Relaxed structures: Cmce P(010) on P63/mmc InGaO3(10-12)

3 cells of P(010) on 1 of InGaO3(10-12), with [100] along [1-210]; the film is strained by +1.1% and −0.9% in the plane and −0.1% along its normal. The learned potential PET-MAD placed the film on the substrate, for up to three pairs of terminations. DFT then relaxed up to 6 Å on each side of the interface, with the rest of the substrate held and the rest of the film rigid, and the same atoms of each slab alone.

The strained slab of Cmce P(010) alone (P60), relaxed in r2SCAN+rVV10:
60
Lattice="3.3215 0 0 0 13.3323 0 0 0 38.4" pbc="T T F"
P 3.316 0.905 7.499
P 1.656 2.369 7.503
P 3.317 5.349 7.499
P 1.656 6.813 7.503
P 3.316 9.794 7.499
P 1.655 11.257 7.503
P 3.317 0.149 9.619
P 1.655 3.123 9.624
P 3.316 4.594 9.619
P 1.656 7.567 9.624
P 3.317 9.038 9.619
P 1.656 12.011 9.624
P 1.663 0.857 12.818
P 0.002 2.319 12.825
P 1.663 5.301 12.818
P 0.002 6.763 12.825
P 1.663 9.745 12.818
P 0.002 11.207 12.825
P 1.662 0.095 14.931
P 0.001 3.081 14.938
P 1.662 4.539 14.931
P 0.001 7.526 14.938
P 1.662 8.983 14.931
P 0.001 11.97 14.938
P 0.003 0.857 18.14
P 1.663 2.319 18.146
P 0.003 5.301 18.14
P 1.663 6.763 18.146
P 0.003 9.745 18.14
P 1.663 11.207 18.146
P 0.001 0.095 20.253
P 1.661 3.081 20.259
P 0.001 4.539 20.253
P 1.661 7.526 20.259
P 0.001 8.983 20.253
P 1.661 11.97 20.259
P 1.663 0.857 23.462
P 0.002 2.319 23.468
P 1.663 5.301 23.462
P 0.002 6.763 23.468
P 1.663 9.745 23.462
P 0.002 11.207 23.468
P 1.662 0.095 25.575
P 0.001 3.081 25.581
P 1.662 4.539 25.575
P 0.001 7.526 25.581
P 1.662 8.983 25.575
P 0.001 11.97 25.581
P 3.315 0.895 28.766
P 1.654 2.352 28.774
P 3.315 5.339 28.766
P 1.654 6.796 28.774
P 3.315 9.784 28.766
P 1.654 11.24 28.774
P 3.314 0.127 30.86
P 1.653 3.119 30.868
P 3.314 4.571 30.86
P 1.653 7.564 30.868
P 3.314 9.015 30.86
P 1.653 12.008 30.868
